Relaxed point defects in Hg2Al2SiLi4S9 (C2)

Each is one defect in a periodic cell, named by the atoms that it adds and removes. Nearby atoms may have rearranged, and its site needn't be the most stable one. Unless it was free, the lattice is the bulk crystal's, which may come from another functional.

P in place of one S atom (Al6Hg6Li12PS26Si3, charge -1), loosely relaxed in r2SCAN:
54
Lattice="-6.0188 8.3743 -0.1373 -6.0188 -8.3743 -0.1373 -3.4672 0 11.1378" pbc="T T T"
S -6.016 2.563 -0.135
Al -10.182 -1.406 0.358
Al -4.127 -4.246 0.505
Al -4.2 1.317 0.547
S -8.538 0.059 0.906
S -2.508 -2.717 1.1
S -2.592 2.851 1.095
Hg -6.357 -1.553 1.735
Hg -6.536 -6.805 1.955
Hg -6.501 4.321 1.969
S -10.596 -2.557 2.196
S -10.563 2.971 2.214
S -4.691 0.229 2.388
Li -8.924 1.36 3.022
Li -8.954 -4.143 3.092
Li -3.015 -1.342 3.21
S -13.219 0.075 3.706
S -7.167 -2.696 3.863
S -7.193 2.876 3.867
Li -11.322 -1.395 4.204
Li -5.317 -4.202 4.335
Li -5.332 1.386 4.386
S -9.383 -0.159 4.829
S -9.396 -5.758 4.861
S -9.404 5.425 4.868
Si -7.742 -6.917 5.425
Si -7.741 -1.333 5.424
Si -7.748 4.267 5.433
S -6.088 -5.759 5.989
S -6.101 -0.16 6.023
S -6.092 5.427 5.995
Li -10.175 -4.199 6.512
Li -10.159 1.378 6.472
Li -4.165 -1.393 6.657
S -8.286 -8.294 7.012
S -8.319 -2.694 6.984
S -8.304 2.875 6.997
Li -12.478 -1.345 7.658
Li -6.53 -4.139 7.753
Li -6.569 1.359 7.827
S -10.792 0.217 8.47
S -4.924 2.974 8.635
S -4.891 -2.556 8.662
Hg -8.941 -6.784 8.889
Hg -8.996 4.31 8.905
Hg -9.112 -1.556 9.12
S -12.982 -2.716 9.761
S -12.885 2.856 9.758
S -6.947 0.065 9.951
Al -11.364 -4.249 10.346
Al -11.29 1.308 10.308
Al -5.311 -1.411 10.5
P -9.482 -3.061 10.999
S -9.483 8.168 10.998

P in place of one S atom (Al6Hg6Li12PS26Si3, charge +1), loosely relaxed in r2SCAN:
54
Lattice="-6.0188 8.3743 -0.1373 -6.0188 -8.3743 -0.1373 -3.4672 0 11.1378" pbc="T T T"
S -6.001 -2.993 -0.11
S -5.983 2.566 -0.104
Al -10.067 -1.433 0.301
Al -4.185 -4.217 0.481
Al -4.085 1.513 0.577
S -8.394 -5.432 0.812
S -8.447 -0.009 0.945
S -2.538 -2.735 1.087
Hg -6.385 -6.961 1.686
Hg -6.5 4.263 1.943
S -10.584 -2.627 2.096
S -10.626 2.998 2.172
P -3.935 0.523 2.707
Li -8.835 -4.076 2.779
Li -9.082 1.268 2.986
Hg -5.895 -0.733 3.151
Li -2.616 -1.607 3.274
S -12.877 -0.089 3.575
S -7.364 2.844 3.8
S -7.267 -2.548 3.939
Li -5.427 -4.193 4.226
Li -11.134 -1.593 4.172
S -3.489 2.021 4.196
S -9.531 5.393 4.856
S -9.488 -0.133 4.989
Li -5.731 1.804 5.09
Si -7.705 -7.198 5.169
Si -7.89 4.211 5.397
Si -7.892 -1.316 5.611
S -6.473 -5.668 5.817
S -6.189 5.35 5.889
S -6.2 -0.189 6.216
Li -10.401 1.529 6.465
Li -10.333 -3.965 6.714
Li -4.249 -1.482 6.683
S -2.359 0.009 6.962
S -8.396 2.855 6.997
S -8.394 -2.716 7.146
Li -12.507 -1.343 7.536
Li -6.573 -4.177 7.813
Li -6.709 1.373 8.028
S -10.913 0.288 8.482
S -4.862 2.897 8.546
S -4.919 -2.611 8.675
Hg -8.797 -6.801 8.765
Hg -8.923 4.383 8.909
Hg -9.112 -1.273 9.12
S -12.869 -2.709 9.659
S -12.91 2.854 9.771
S -6.983 0.038 10.095
Al -11.199 -4.189 10.196
Al -11.308 1.311 10.397
Al -5.286 -1.445 10.51
S -9.391 8.11 10.86

P in place of one S atom (Al6Hg6Li12PS26Si3, charge +3), loosely relaxed in r2SCAN:
54
Lattice="-6.0188 8.3743 -0.1373 -6.0188 -8.3743 -0.1373 -3.4672 0 11.1378" pbc="T T T"
Al -10.151 -1.473 0.218
Al -4.07 -4.302 0.518
S -8.498 0.043 0.763
Al -4.066 1.607 0.781
S -8.329 -5.389 0.928
S -2.469 -2.813 1.22
Hg -6.333 -6.958 1.831
Hg -7.036 -1.597 1.851
Hg -6.427 4.193 1.929
S -10.527 -2.609 2.07
S -10.455 2.89 2.211
Li -8.818 1.191 2.921
Li -8.825 -4.067 2.999
P -4.678 1.059 3.093
Li -3.211 -1.454 3.228
S -6.518 2.069 3.284
S -1.282 -0.101 3.735
S -7.025 -2.631 4.004
Li -11.33 -1.401 3.98
Li -5.366 -4.403 4.248
S -3.543 2.339 4.491
S -9.44 -0.175 4.787
S -9.607 5.392 4.925
Si -7.835 -7.175 5.198
Si -7.786 -1.214 5.527
Li -6.021 2.296 5.673
S -6.122 5.281 5.748
S -6.412 -5.806 5.827
Si -8.025 4.567 5.858
S -6.249 -0.013 6.269
Li -10.316 1.446 6.324
Li -10.195 -4.003 6.698
Li -4.395 -1.361 6.749
S -8.288 -2.684 7.031
S -2.372 -0.051 6.98
S -8.346 2.899 7.012
Li -12.427 -1.288 7.504
Li -6.527 -4.213 7.752
Li -6.672 1.252 8.3
S -10.772 0.246 8.366
S -4.853 2.89 8.554
S -4.944 -2.605 8.731
Hg -8.816 -6.866 8.759
Hg -8.866 -1.216 8.985
Hg -8.964 4.457 9.127
S -12.805 -2.71 9.619
S -12.889 2.829 9.726
Al -11.188 -4.242 10.229
Al -11.196 1.363 10.197
S -6.992 -0.014 10.396
Al -5.269 -1.494 10.623
S -9.356 2.551 10.891
S -9.413 8.13 10.89
S -9.362 -3.046 10.973

P in place of one S atom (Al6Hg6Li12PS26Si3, charge +2, atomic moments summing to 0.5 μB), loosely relaxed in r2SCAN:
54
Lattice="-6.0188 8.3743 -0.1373 -6.0188 -8.3743 -0.1373 -3.4672 0 11.1378" pbc="T T T"
S -6.051 2.643 -0.129
S -6.037 7.998 -0.096
Al -10.113 -1.464 0.377
Al -4.203 -4.197 0.549
Al -4.226 1.389 0.46
S -8.586 0.103 0.967
S -2.571 2.891 1.01
S -2.602 -2.697 1.12
Hg -6.569 -6.699 1.883
Hg -6.557 -1.33 1.928
Hg -6.493 4.384 1.963
S -10.516 -2.639 2.184
S -4.763 0.326 2.302
S -4.62 -5.315 2.411
Li -3.116 -1.181 2.946
Li -8.963 -4.253 3.1
Li -9.031 1.403 3.107
S -13.134 -0.067 3.412
S -7.192 -2.728 3.881
S -7.414 3.119 3.893
Li -11.251 -1.492 4.159
Li -5.539 1.509 4.249
Li -5.656 -4.455 4.415
S -9.444 -0.184 4.851
S -3.395 2.365 4.908
Si -7.784 -7.225 5.179
P -8.829 6.189 5.154
Si -7.781 -1.312 5.416
Si -7.462 4.393 5.617
S -11.68 -3.072 5.939
S -6.212 -0.018 5.925
S -12.28 2.267 5.932
Li -9.815 -4.422 6.493
Li -10.109 1.371 6.493
S -8.291 7.735 6.523
S -8.2 -2.711 7.008
Li -4.631 -1.205 7.015
S -8.351 3.057 7.027
Li -12.252 -1.449 7.619
Li -6.601 -4.362 7.799
Li -6.612 1.484 7.775
S -10.82 -5.415 8.465
S -10.857 0.282 8.524
S -5.003 -2.72 8.713
Hg -8.971 -1.26 8.849
Hg -8.935 4.415 9.051
Hg -9.195 -6.807 9.587
S -12.881 -2.66 9.72
S -13.005 2.832 9.834
S -6.932 0.101 9.892
Al -11.311 -4.209 10.282
Al -11.317 1.367 10.382
Al -5.404 -1.479 10.482
S -9.491 -3.009 10.976
